Relaxed structures: Fm-3m Ca(111) on P63/mmc InGaO3(0001)

3 cells of Ca(111) on 4 of InGaO3(0001), with [11-2] along [11-20]; the film is strained by −2.4% and −2.4% in the plane and +0.5% along its normal. The learned potential PET-MAD placed the film on the substrate, for up to three pairs of terminations. DFT then relaxed up to 6 Å on each side of the interface, with the rest of the substrate held and the rest of the film rigid, and the same atoms of each slab alone.

The strained slab of Fm-3m Ca(111) alone (Ca12), relaxed in r2SCAN+rVV10:
12
Lattice="-6.643 0 0 3.3215 -5.753 0 0 0 23.04" pbc="T T F"
Ca -2.209 -4.508 6.761
Ca 1.112 -2.59 6.755
Ca -2.209 -0.672 6.763
Ca 2.229 -4.5 9.909
Ca -1.091 -2.584 9.91
Ca -4.415 -0.667 9.909
Ca 0.013 -4.51 13.119
Ca -3.309 -2.593 13.119
Ca 0.013 -0.675 13.119
Ca -2.2 -4.508 16.285
Ca 1.121 -2.59 16.285
Ca -2.2 -0.672 16.285
